Relaxed structures from a DFT study of these cases:
- the reaction AcOH → C2H3O2* + H* (AcOH = acetic acid) on AlN(0001), with NH2 on three in four of the top Al atoms and NH3 on the rest
- acetic acid adsorbed on AlN(0001), with NH2 on three in four of the top Al atoms and NH3 on the rest
- the reaction NH2* + AcOH → OAc* + NH3 (AcOH = acetic acid) on AlN(0001), with NH2 on three in four of the top Al atoms and NH3 on the rest

They can include metastable forms and reference structures, such as a clean host or a free molecule. Learned potentials proposed many of the starting structures, and made any amorphous part.

A slab (Al48C2H40N60O2), relaxed in r2SCAN+rVV10 with the first 57 atoms held:
152
Lattice="10.7517 0 0 -5.3759 9.3113 0 0 0 30" pbc="T T F"
H 1.787 0.009 6
H -0.886 1.552 6
H 1.786 3.095 6
H 7.163 3.113 6
H 4.49 4.656 6
H 1.787 6.216 6
H 7.163 6.199 6
H -0.885 7.759 6
H 1.787 9.303 6
N 7.169 0.002 7.022
N 4.48 1.552 7.023
N 9.854 1.552 7.022
N 1.793 3.106 7.022
N 7.169 3.103 7.022
N -0.896 4.656 7.023
N 4.478 4.656 7.022
N -3.583 6.209 7.023
N 1.793 6.206 7.022
N -0.897 7.76 7.023
N 4.48 7.759 7.023
N -3.583 9.31 7.023
Al 3.621 0.063 7.587
Al 0.896 1.552 7.617
Al 6.199 1.552 7.587
Al 3.62 3.04 7.587
Al -1.755 3.167 7.587
Al 0.823 4.656 7.587
Al 6.272 4.656 7.617
Al -1.755 6.144 7.587
Al 3.62 6.271 7.587
Al 0.896 7.76 7.617
Al 6.199 7.759 7.587
Al 3.621 9.248 7.587
N 3.584 0 9.482
N 8.96 0 9.482
N 0.896 1.552 9.482
N 6.272 1.552 9.482
N -1.792 3.104 9.482
N 3.584 3.104 9.482
N 0.896 4.656 9.482
N 6.272 4.656 9.482
N -1.792 6.208 9.482
N 3.584 6.208 9.482
N -4.48 7.759 9.482
N 0.896 7.759 9.482
Al 1.792 0 10.07
Al 7.168 0 10.07
Al -0.896 1.552 10.07
Al 4.48 1.552 10.07
Al 1.792 3.104 10.07
Al 7.168 3.104 10.07
Al -0.896 4.656 10.07
Al 4.48 4.656 10.07
Al -3.584 6.208 10.07
Al 1.792 6.208 10.07
Al -0.896 7.759 10.07
Al 4.48 7.759 10.07
N -0.889 1.553 11.948
N 7.164 3.107 11.949
N 7.164 6.204 11.946
N -0.891 7.759 11.948
N 1.789 9.307 11.948
N 1.792 0.006 11.95
N 4.478 1.553 11.957
N 1.791 3.101 11.955
N -0.894 4.656 11.956
N 4.481 4.653 11.953
N 1.792 6.21 11.952
N 4.481 7.759 11.954
Al 8.958 0.005 12.555
Al 0.898 1.553 12.586
Al 6.273 1.55 12.56
Al 3.581 3.105 12.576
Al 8.958 3.099 12.554
Al 0.903 4.657 12.569
Al 6.269 4.658 12.578
Al -1.797 6.213 12.556
Al 3.583 6.204 12.566
Al -4.473 7.761 12.558
Al 0.896 7.757 12.581
Al -1.792 9.306 12.566
N 8.959 0.008 14.43
N 6.275 1.55 14.439
N 8.955 3.1 14.434
N -1.801 6.21 14.433
N 3.59 6.208 14.45
N -4.471 7.762 14.436
N -1.788 9.302 14.448
N 0.897 1.553 14.467
N 3.579 3.1 14.467
N 0.898 4.661 14.455
N 6.268 4.658 14.456
N 0.895 7.754 14.46
Al 4.484 1.547 15.006
Al 7.17 3.105 15.05
Al -0.904 4.655 14.967
Al 4.485 7.77 14.974
Al 1.795 0.003 15.073
Al 9.853 1.551 15.077
Al 1.782 3.105 15.098
Al 4.479 4.652 15.087
Al 1.8 6.215 15.087
Al 7.161 6.206 15.068
Al -0.892 7.746 15.073
Al 1.796 9.308 15.067
N 1.867 0.049 16.933
N 4.489 1.377 16.944
N 9.865 1.495 16.935
N 1.647 3.131 16.945
N 7.099 3.072 16.93
N 4.505 4.571 16.919
N -0.948 4.667 16.906
N 7.075 6.217 16.927
N 1.935 6.287 16.929
N -0.864 7.598 16.932
N 4.539 7.839 16.911
N 1.735 9.286 16.924
H 6.167 3.482 17.097
H 5.305 0.786 17.195
H 3.608 0.89 17.205
H 6.975 2.101 17.215
H -1.807 4.222 17.236
H -0.92 5.662 17.206
H 5.383 7.337 17.229
H 1.813 8.308 17.21
H 4.572 8.838 17.192
H 1.08 0.542 17.343
H -0.103 2.058 17.266
H -0.141 4.142 17.262
H 6.949 5.297 17.331
H 2.677 5.712 17.31
H 3.694 7.406 17.292
H -0.033 8.007 17.343
H 7.882 0.422 17.405
H 9.058 1.906 17.39
H 1.892 3.994 17.409
H -2.854 6.578 17.395
H -1.623 8.077 17.404
H -3.551 8.443 17.364
H 4.579 2.224 17.501
H 2.002 2.363 17.499
H 3.843 4.041 17.462
H 4.996 5.202 17.535
H 1.139 6.266 17.551
H 7.406 3.465 18.507
O 5.359 2.957 19.52
O 7.483 3.691 19.505
C 6.327 3.412 20.1
C 6.353 3.719 21.569
H 6.66 4.753 21.728
H 5.375 3.541 22.006
H 7.097 3.087 22.056

A slab (Al48H36N60), relaxed in r2SCAN+rVV10 with the first 57 atoms held:
144
Lattice="10.7517 0 0 -5.3759 9.3113 0 0 0 30" pbc="T T F"
H 1.787 0.009 6
H -0.886 1.552 6
H 1.786 3.095 6
H 7.163 3.113 6
H 4.49 4.656 6
H 1.787 6.216 6
H 7.163 6.199 6
H -0.885 7.759 6
H 1.787 9.303 6
N 7.169 0.002 7.022
N 4.48 1.552 7.023
N 9.854 1.552 7.022
N 1.793 3.106 7.022
N 7.169 3.103 7.022
N -0.896 4.656 7.023
N 4.478 4.656 7.022
N -3.583 6.209 7.023
N 1.793 6.206 7.022
N -0.897 7.76 7.023
N 4.48 7.759 7.023
N -3.583 9.31 7.023
Al 3.621 0.063 7.587
Al 0.896 1.552 7.617
Al 6.199 1.552 7.587
Al 3.62 3.04 7.587
Al -1.755 3.167 7.587
Al 0.823 4.656 7.587
Al 6.272 4.656 7.617
Al -1.755 6.144 7.587
Al 3.62 6.271 7.587
Al 0.896 7.76 7.617
Al 6.199 7.759 7.587
Al 3.621 9.248 7.587
N 3.584 0 9.482
N 8.96 0 9.482
N 0.896 1.552 9.482
N 6.272 1.552 9.482
N -1.792 3.104 9.482
N 3.584 3.104 9.482
N 0.896 4.656 9.482
N 6.272 4.656 9.482
N -1.792 6.208 9.482
N 3.584 6.208 9.482
N -4.48 7.759 9.482
N 0.896 7.759 9.482
Al 1.792 0 10.07
Al 7.168 0 10.07
Al -0.896 1.552 10.07
Al 4.48 1.552 10.07
Al 1.792 3.104 10.07
Al 7.168 3.104 10.07
Al -0.896 4.656 10.07
Al 4.48 4.656 10.07
Al -3.584 6.208 10.07
Al 1.792 6.208 10.07
Al -0.896 7.759 10.07
Al 4.48 7.759 10.07
N 1.789 0.006 11.947
N 1.788 3.1 11.948
N 4.485 4.654 11.948
N 1.791 6.213 11.948
N 7.165 6.202 11.947
N -0.889 7.76 11.947
N 7.165 -0.001 11.954
N -0.894 1.55 11.954
N 4.482 1.553 11.957
N 7.168 3.107 11.954
N -0.896 4.654 11.957
N 4.478 7.761 11.956
Al 8.955 0.003 12.571
Al 0.894 1.553 12.582
Al 6.277 1.554 12.571
Al 3.579 3.108 12.559
Al 8.959 3.099 12.571
Al 0.903 4.658 12.559
Al 6.272 4.654 12.583
Al -1.795 6.212 12.555
Al 3.583 6.201 12.559
Al -4.474 7.76 12.555
Al 0.898 7.76 12.582
Al -1.795 9.307 12.555
N 3.573 3.107 14.438
N 0.905 4.664 14.438
N -1.795 6.214 14.43
N 3.587 6.196 14.437
N -4.473 7.759 14.43
N -1.796 9.306 14.43
N 0.892 1.554 14.462
N 6.272 1.559 14.461
N -1.785 3.1 14.46
N 6.273 4.652 14.463
N 0.899 7.761 14.462
N 3.578 9.307 14.46
Al 4.467 1.55 14.976
Al -0.891 4.668 14.975
Al 4.488 7.749 14.975
Al 7.157 0.001 15.09
Al 9.86 1.541 15.091
Al 1.781 3.107 15.073
Al 7.176 3.112 15.091
Al 4.483 4.645 15.073
Al -3.583 6.21 15.069
Al 1.8 6.215 15.073
Al -0.898 7.759 15.068
Al -3.583 9.31 15.069
N 7.027 0.049 16.937
N 1.824 0.055 16.928
N 9.885 1.406 16.938
N 4.369 1.561 16.913
N 1.674 3.142 16.934
N 7.275 3.204 16.939
N 4.506 4.538 16.934
N -0.837 4.747 16.912
N 7.106 6.212 16.929
N 1.885 6.288 16.935
N -0.868 7.706 16.928
N 4.528 7.662 16.912
H 0.938 0.466 17.228
H 3.479 1.099 17.187
H 4.392 2.547 17.226
H 0.005 4.232 17.226
H 7.19 5.241 17.23
H -0.792 5.748 17.187
H 5.377 7.128 17.187
H 3.666 7.185 17.226
H -0.067 8.263 17.227
H 5.152 1.035 17.302
H 1.64 2.208 17.33
H -1.687 4.331 17.296
H 5.328 4.982 17.33
H 1.103 6.798 17.332
H 4.587 8.607 17.297
H 7.141 0.948 17.383
H 9.046 1.071 17.388
H 7.981 2.654 17.405
H 2.484 3.556 17.382
H 3.738 5.032 17.377
H 1.822 5.38 17.38
H -2.863 6.669 17.382
H -1.653 8.159 17.38
H -3.545 8.462 17.386
H -0.426 2.101 17.524
H 6.449 3.253 17.52
H 2.038 8.64 17.531

A slab (Al48C2H37N59O2), relaxed in r2SCAN+rVV10 with the first 57 atoms held:
148
Lattice="10.7517 0 0 -5.3759 9.3113 0 0 0 30" pbc="T T F"
H 1.787 0.009 6
H -0.886 1.552 6
H 1.786 3.095 6
H 7.163 3.113 6
H 4.49 4.656 6
H 1.787 6.216 6
H 7.163 6.199 6
H -0.885 7.759 6
H 1.787 9.303 6
N 7.169 0.002 7.022
N 4.48 1.552 7.023
N 9.854 1.552 7.022
N 1.793 3.106 7.022
N 7.169 3.103 7.022
N -0.896 4.656 7.023
N 4.478 4.656 7.022
N -3.583 6.209 7.023
N 1.793 6.206 7.022
N -0.897 7.76 7.023
N 4.48 7.759 7.023
N -3.583 9.31 7.023
Al 3.621 0.063 7.587
Al 0.896 1.552 7.617
Al 6.199 1.552 7.587
Al 3.62 3.04 7.587
Al -1.755 3.167 7.587
Al 0.823 4.656 7.587
Al 6.272 4.656 7.617
Al -1.755 6.144 7.587
Al 3.62 6.271 7.587
Al 0.896 7.76 7.617
Al 6.199 7.759 7.587
Al 3.621 9.248 7.587
N 3.584 0 9.482
N 8.96 0 9.482
N 0.896 1.552 9.482
N 6.272 1.552 9.482
N -1.792 3.104 9.482
N 3.584 3.104 9.482
N 0.896 4.656 9.482
N 6.272 4.656 9.482
N -1.792 6.208 9.482
N 3.584 6.208 9.482
N -4.48 7.759 9.482
N 0.896 7.759 9.482
Al 1.792 0 10.07
Al 7.168 0 10.07
Al -0.896 1.552 10.07
Al 4.48 1.552 10.07
Al 1.792 3.104 10.07
Al 7.168 3.104 10.07
Al -0.896 4.656 10.07
Al 4.48 4.656 10.07
Al -3.584 6.208 10.07
Al 1.792 6.208 10.07
Al -0.896 7.759 10.07
Al 4.48 7.759 10.07
N 1.789 0.008 11.945
N 1.791 3.098 11.945
N 1.793 6.212 11.942
N 7.163 6.199 11.95
N -0.891 7.761 11.943
N 7.162 0.003 11.957
N -0.896 1.555 11.953
N 4.487 1.552 11.962
N 7.165 3.104 11.96
N -0.897 4.651 11.958
N 4.489 4.653 11.951
N 4.477 7.761 11.95
Al 0.906 4.657 12.55
Al -1.793 6.215 12.55
Al -4.477 7.762 12.548
Al 8.957 0.004 12.566
Al 0.892 1.554 12.582
Al 6.277 1.555 12.589
Al 3.58 3.107 12.563
Al 8.954 3.098 12.576
Al 6.273 4.65 12.591
Al 3.584 6.202 12.556
Al 0.897 7.759 12.576
Al -1.794 9.308 12.558
N 3.576 3.106 14.44
N 0.908 4.66 14.422
N -1.791 6.217 14.422
N 3.588 6.199 14.432
N -4.476 7.761 14.418
N 0.897 7.754 14.446
N -1.798 9.307 14.434
N 3.582 9.309 14.443
N 0.886 1.556 14.46
N 6.277 1.566 14.503
N 8.949 3.105 14.475
N 6.28 4.643 14.486
Al 4.46 1.547 15.002
Al -0.884 4.672 14.953
Al -3.579 6.224 15.048
Al 4.487 7.755 14.973
Al 1.787 0.001 15.067
Al 9.853 1.539 15.1
Al 1.781 3.105 15.067
Al 7.173 3.108 15.112
Al 4.477 4.65 15.079
Al 1.798 6.213 15.065
Al -0.894 7.761 15.072
Al 1.792 9.295 15.094
N 1.795 0.063 16.922
N 9.839 1.415 16.941
N 4.304 1.589 16.92
N 1.662 3.153 16.927
O 7.268 3.284 16.94
N 4.462 4.558 16.933
N -0.793 4.705 16.882
N 1.879 6.248 16.924
N 7.13 6.266 16.9
N -0.867 7.705 16.93
N 4.522 7.696 16.908
N 1.737 9.251 16.905
H 0.907 0.462 17.229
H 3.412 1.115 17.171
H 4.288 2.582 17.213
H 0.084 4.209 17.154
H 7.122 5.311 17.228
H -0.791 5.693 17.197
H 3.681 7.191 17.228
H 5.383 7.199 17.197
H -0.039 8.241 17.207
H 8.927 1.202 17.33
H 1.597 2.225 17.332
H -1.591 4.211 17.264
H -2.792 6.662 17.328
H 1.113 6.768 17.337
H 4.529 8.656 17.271
H 5.067 1.15 17.43
H 2.482 3.551 17.372
H 5.314 4.886 17.367
H 3.734 5.12 17.362
H 1.811 5.334 17.355
H -1.629 8.192 17.389
H -3.549 8.473 17.385
H 2.097 8.48 17.444
H 6.96 0.722 17.527
H -0.471 2.119 17.517
C 7.031 3.048 18.213
O 6.477 2.048 18.639
H -2.439 4.698 18.93
C 7.454 4.097 19.219
H 6.616 4.784 19.368
H 7.646 3.599 20.166

A slab (Al48C2H37N59O2), relaxed in r2SCAN+rVV10 with the first 57 atoms held:
148
Lattice="10.7517 0 0 -5.3759 9.3113 0 0 0 30" pbc="T T F"
H 1.787 0.009 6
H -0.886 1.552 6
H 1.786 3.095 6
H 7.163 3.113 6
H 4.49 4.656 6
H 1.787 6.216 6
H 7.163 6.199 6
H -0.885 7.759 6
H 1.787 9.303 6
N 7.169 0.002 7.022
N 4.48 1.552 7.023
N 9.854 1.552 7.022
N 1.793 3.106 7.022
N 7.169 3.103 7.022
N -0.896 4.656 7.023
N 4.478 4.656 7.022
N -3.583 6.209 7.023
N 1.793 6.206 7.022
N -0.897 7.76 7.023
N 4.48 7.759 7.023
N -3.583 9.31 7.023
Al 3.621 0.063 7.587
Al 0.896 1.552 7.617
Al 6.199 1.552 7.587
Al 3.62 3.04 7.587
Al -1.755 3.167 7.587
Al 0.823 4.656 7.587
Al 6.272 4.656 7.617
Al -1.755 6.144 7.587
Al 3.62 6.271 7.587
Al 0.896 7.76 7.617
Al 6.199 7.759 7.587
Al 3.621 9.248 7.587
N 3.584 0 9.482
N 8.96 0 9.482
N 0.896 1.552 9.482
N 6.272 1.552 9.482
N -1.792 3.104 9.482
N 3.584 3.104 9.482
N 0.896 4.656 9.482
N 6.272 4.656 9.482
N -1.792 6.208 9.482
N 3.584 6.208 9.482
N -4.48 7.759 9.482
N 0.896 7.759 9.482
Al 1.792 0 10.07
Al 7.168 0 10.07
Al -0.896 1.552 10.07
Al 4.48 1.552 10.07
Al 1.792 3.104 10.07
Al 7.168 3.104 10.07
Al -0.896 4.656 10.07
Al 4.48 4.656 10.07
Al -3.584 6.208 10.07
Al 1.792 6.208 10.07
Al -0.896 7.759 10.07
Al 4.48 7.759 10.07
N 1.789 0.003 11.946
N 1.793 3.099 11.945
N 4.486 4.656 11.95
N 1.791 6.216 11.945
N 7.163 6.199 11.947
N -0.891 7.756 11.946
N 7.161 0.003 11.957
N -0.894 1.554 11.953
N 4.486 1.551 11.959
N 7.166 3.106 11.956
N -0.895 4.653 11.96
N 4.478 7.763 11.953
Al 8.953 0.004 12.565
Al 0.897 1.553 12.576
Al 6.277 1.557 12.582
Al 3.584 3.107 12.561
Al 8.955 3.099 12.568
Al 0.909 4.658 12.554
Al 6.272 4.653 12.587
Al -1.799 6.212 12.558
Al 3.583 6.205 12.558
Al -4.476 7.756 12.556
Al 0.895 7.761 12.583
Al -1.794 9.304 12.556
N 8.948 0.003 14.447
N 3.585 3.107 14.436
N 0.917 4.661 14.429
N -1.8 6.208 14.434
N 3.585 6.21 14.433
N 6.276 7.748 14.429
N -1.796 9.298 14.429
N 0.895 1.554 14.451
N 6.275 1.574 14.489
N 8.951 3.103 14.463
N 6.274 4.643 14.473
N 0.894 7.764 14.462
Al 4.456 1.549 14.987
Al -0.878 4.664 14.953
Al 4.486 7.76 14.974
Al 7.158 0 15.094
Al -0.889 1.542 15.075
Al 1.793 3.101 15.072
Al 7.171 3.12 15.091
Al 4.472 4.665 15.078
Al 1.803 6.219 15.075
Al 7.169 6.202 15.092
Al -0.901 7.75 15.072
Al -3.59 9.306 15.062
N 1.834 0.012 16.918
N 7.002 0.043 16.934
N 4.336 1.393 16.901
N 9.917 1.432 16.922
N 1.722 3.14 16.932
O 7.339 3.15 16.914
N -0.764 4.706 16.872
N 4.436 4.76 16.89
N 7.135 6.236 16.934
N 1.877 6.333 16.931
N -0.886 7.616 16.929
N 4.486 7.812 16.909
H 3.435 0.899 17.121
H 5.121 0.805 17.206
H 0.103 4.211 17.163
H -0.751 5.707 17.159
H 3.617 7.359 17.232
H 4.522 8.804 17.198
H 0.99 0.437 17.291
H 2.554 3.622 17.271
H -1.576 4.244 17.264
H 6.467 5.592 17.34
H 1.039 6.75 17.319
H 5.308 7.314 17.266
H -0.133 8.195 17.295
H -3.563 8.367 17.272
H 7.181 0.896 17.439
H 9.014 1.477 17.369
H -0.236 2.108 17.382
H 1.768 2.224 17.364
H 4.412 2.247 17.445
H 1.95 5.439 17.402
H 3.854 5.404 17.399
H -1.718 7.959 17.395
H 4.905 4.155 17.548
H -2.78 6.262 17.496
H 1.983 8.586 17.486
C 7.015 3.152 18.184
O 5.888 2.946 18.61
H -1.691 2.959 18.922
C 8.118 3.44 19.178
H -2.463 4.519 19.21
H 7.791 3.123 20.164

A slab (Al48C2H40N60O2), relaxed in r2SCAN+rVV10 with the first 57 atoms held:
152
Lattice="10.7517 0 0 -5.3759 9.3113 0 0 0 30" pbc="T T F"
H 1.787 0.009 6
H -0.886 1.552 6
H 1.786 3.095 6
H 7.163 3.113 6
H 4.49 4.656 6
H 1.787 6.216 6
H 7.163 6.199 6
H -0.885 7.759 6
H 1.787 9.303 6
N 7.169 0.002 7.022
N 4.48 1.552 7.023
N 9.854 1.552 7.022
N 1.793 3.106 7.022
N 7.169 3.103 7.022
N -0.896 4.656 7.023
N 4.478 4.656 7.022
N -3.583 6.209 7.023
N 1.793 6.206 7.022
N -0.897 7.76 7.023
N 4.48 7.759 7.023
N -3.583 9.31 7.023
Al 3.621 0.063 7.587
Al 0.896 1.552 7.617
Al 6.199 1.552 7.587
Al 3.62 3.041 7.587
Al -1.755 3.167 7.587
Al 0.823 4.656 7.587
Al 6.272 4.656 7.617
Al -1.755 6.144 7.587
Al 3.62 6.271 7.587
Al 0.896 7.76 7.617
Al 6.199 7.759 7.587
Al 3.621 9.248 7.587
N 3.584 0 9.482
N 8.96 0 9.482
N 0.896 1.552 9.482
N 6.272 1.552 9.482
N -1.792 3.104 9.482
N 3.584 3.104 9.482
N 0.896 4.656 9.482
N 6.272 4.656 9.482
N -1.792 6.207 9.482
N 3.584 6.207 9.482
N -4.48 7.759 9.482
N 0.896 7.759 9.482
Al 1.792 0 10.07
Al 7.168 0 10.07
Al -0.896 1.552 10.07
Al 4.48 1.552 10.07
Al 1.792 3.104 10.07
Al 7.168 3.104 10.07
Al -0.896 4.656 10.07
Al 4.48 4.656 10.07
Al -3.584 6.207 10.07
Al 1.792 6.207 10.07
Al -0.896 7.759 10.07
Al 4.48 7.759 10.07
N 1.791 0.005 11.949
N -0.89 1.552 11.947
N 7.165 3.111 11.947
N 7.163 6.204 11.95
N -0.891 7.758 11.95
N 1.789 9.305 11.947
N 4.478 1.552 11.957
N 1.789 3.103 11.954
N -0.895 4.657 11.957
N 4.482 4.654 11.953
N 1.792 6.21 11.954
N 4.481 7.757 11.958
Al 8.957 0.005 12.555
Al 0.898 1.552 12.581
Al 6.28 1.553 12.552
Al 3.579 3.108 12.57
Al 8.958 3.1 12.556
Al 0.9 4.658 12.572
Al 6.269 4.657 12.585
Al -1.798 6.211 12.561
Al 3.583 6.201 12.57
Al -4.473 7.762 12.561
Al 0.896 7.757 12.583
Al -1.793 9.305 12.56
N 8.958 0.006 14.43
N 6.283 1.552 14.425
N 8.957 3.098 14.432
N -1.804 6.211 14.44
N -4.471 7.769 14.444
N -1.789 9.303 14.444
N 0.9 1.549 14.462
N 3.577 3.1 14.456
N 0.895 4.663 14.458
N 6.265 4.658 14.466
N 3.59 6.201 14.457
N 0.896 7.756 14.463
Al 4.494 1.548 14.966
Al -0.907 4.653 14.982
Al 4.481 7.768 14.972
Al 1.804 0.01 15.068
Al 7.169 0.003 15.064
Al 9.853 1.55 15.07
Al 1.78 3.104 15.092
Al 7.171 3.103 15.07
Al 4.478 4.643 15.101
Al 1.799 6.215 15.091
Al 7.158 6.208 15.074
Al -0.892 7.747 15.076
N 7.098 0.004 16.925
N -0.846 1.486 16.928
N 4.566 1.45 16.893
N 1.632 3.154 16.925
N 7.199 3.163 16.927
N 4.493 4.511 16.942
N -1.006 4.656 16.916
N 7.048 6.247 16.937
N 1.906 6.313 16.937
N -0.863 7.628 16.932
N 4.488 7.823 16.911
N 1.81 0.001 16.964
H 5.425 0.916 17.149
H 3.738 0.967 17.242
H -0.053 2.067 17.215
H 6.308 3.562 17.226
H -1.9 4.203 17.19
H -0.969 5.64 17.232
H -3.765 8.346 17.225
H 1.801 8.345 17.231
H 4.531 8.816 17.205
H 0.972 0.503 17.26
H 4.609 2.377 17.318
H -0.225 4.119 17.3
H 1.738 4.075 17.328
H 6.969 5.314 17.327
H 5.305 7.295 17.252
H 3.617 7.403 17.252
H 7.87 0.465 17.39
H 9.12 1.907 17.409
H 7.228 2.267 17.398
H 3.703 4.109 17.427
H 2.594 5.725 17.388
H -2.887 6.622 17.406
H -1.656 8.039 17.409
H -0.067 8.096 17.351
H 1.076 6.358 17.513
H 2.056 2.508 17.58
H 4.943 5.179 17.551
H 2.484 0.142 18.513
O 3.099 2.229 19.435
O 2.842 0.002 19.462
C 3.194 1.159 20.008
H 4.588 0.327 21.385
C 3.728 0.998 21.4
H 4.011 1.964 21.806
H 2.97 0.531 22.031

A slab (Al48H36N60), relaxed in r2SCAN+rVV10 with the first 57 atoms held:
144
Lattice="10.7517 0 0 -5.3759 9.3113 0 0 0 30" pbc="T T F"
H 1.787 0.009 6
H -0.886 1.552 6
H 1.786 3.095 6
H 7.163 3.113 6
H 4.49 4.656 6
H 1.787 6.216 6
H 7.163 6.199 6
H -0.885 7.759 6
H 1.787 9.303 6
N 7.169 0.002 7.022
N 4.48 1.552 7.023
N 9.854 1.552 7.022
N 1.793 3.106 7.022
N 7.169 3.103 7.022
N -0.896 4.656 7.023
N 4.478 4.656 7.022
N -3.583 6.209 7.023
N 1.793 6.206 7.022
N -0.897 7.76 7.023
N 4.48 7.759 7.023
N -3.583 9.31 7.023
Al 3.621 0.063 7.587
Al 0.896 1.552 7.617
Al 6.199 1.552 7.587
Al 3.62 3.04 7.587
Al -1.755 3.167 7.587
Al 0.823 4.656 7.587
Al 6.272 4.656 7.617
Al -1.755 6.144 7.587
Al 3.62 6.271 7.587
Al 0.896 7.76 7.617
Al 6.199 7.759 7.587
Al 3.621 9.248 7.587
N 3.584 0 9.482
N 8.96 0 9.482
N 0.896 1.552 9.482
N 6.272 1.552 9.482
N -1.792 3.104 9.482
N 3.584 3.104 9.482
N 0.896 4.656 9.482
N 6.272 4.656 9.482
N -1.792 6.208 9.482
N 3.584 6.208 9.482
N -4.48 7.759 9.482
N 0.896 7.759 9.482
Al 1.792 0 10.07
Al 7.168 0 10.07
Al -0.896 1.552 10.07
Al 4.48 1.552 10.07
Al 1.792 3.104 10.07
Al 7.168 3.104 10.07
Al -0.896 4.656 10.07
Al 4.48 4.656 10.07
Al -3.584 6.208 10.07
Al 1.792 6.208 10.07
Al -0.896 7.759 10.07
Al 4.48 7.759 10.07
N 1.791 0.006 11.948
N -0.889 1.552 11.947
N 7.165 3.109 11.947
N 7.164 6.204 11.948
N -0.891 7.758 11.948
N 1.789 9.306 11.947
N 4.478 1.553 11.957
N 1.79 3.103 11.954
N -0.894 4.657 11.957
N 4.482 4.654 11.954
N 1.792 6.21 11.954
N 4.48 7.757 11.957
Al 8.957 0.005 12.555
Al 0.898 1.553 12.583
Al 6.277 1.552 12.555
Al 3.579 3.107 12.571
Al 8.957 3.099 12.555
Al 0.901 4.658 12.571
Al 6.27 4.657 12.582
Al -1.797 6.212 12.559
Al 3.584 6.202 12.571
Al -4.473 7.762 12.559
Al 0.896 7.757 12.583
Al -1.793 9.304 12.559
N 8.957 0.006 14.431
N 6.279 1.551 14.431
N 8.955 3.098 14.431
N -1.803 6.211 14.438
N -4.471 7.768 14.438
N -1.789 9.3 14.438
N 0.899 1.554 14.463
N 3.577 3.1 14.46
N 0.896 4.663 14.46
N 6.269 4.657 14.463
N 3.591 6.204 14.46
N 0.896 7.756 14.463
Al 4.488 1.542 14.976
Al -0.909 4.654 14.976
Al 4.485 7.771 14.976
Al 1.8 0.008 15.073
Al 7.169 0.002 15.069
Al 9.853 1.552 15.069
Al 1.781 3.106 15.091
Al 7.169 3.102 15.069
Al 4.484 4.645 15.09
Al 1.8 6.216 15.091
Al 7.157 6.21 15.073
Al -0.893 7.749 15.073
N 7.106 0.001 16.929
N 1.881 0.082 16.934
N 4.527 1.454 16.912
N 9.885 1.497 16.929
N 1.651 3.147 16.938
N 7.2 3.156 16.929
N 4.51 4.51 16.937
N -1.004 4.663 16.912
N 7.051 6.243 16.934
N 1.902 6.307 16.938
N -0.869 7.639 16.934
N 4.54 7.848 16.912
H 5.373 0.917 17.188
H 3.662 0.98 17.226
H -0.068 2.058 17.229
H 6.315 3.567 17.228
H -1.891 4.199 17.189
H -0.981 5.649 17.226
H 5.383 7.337 17.226
H 1.817 8.34 17.228
H 4.581 8.849 17.189
H 1.086 0.574 17.328
H 4.589 2.398 17.298
H -0.217 4.138 17.296
H 7.016 5.309 17.328
H 3.692 7.428 17.296
H -0.044 8.079 17.329
H 7.885 0.459 17.386
H 9.098 1.943 17.385
H 7.206 2.251 17.384
H 1.776 4.037 17.4
H 3.675 4.168 17.391
H 2.611 5.751 17.393
H -2.89 6.655 17.382
H -1.633 8.133 17.382
H -3.54 8.484 17.38
H 2.025 2.411 17.521
H 4.952 5.203 17.525
H 1.079 6.345 17.522
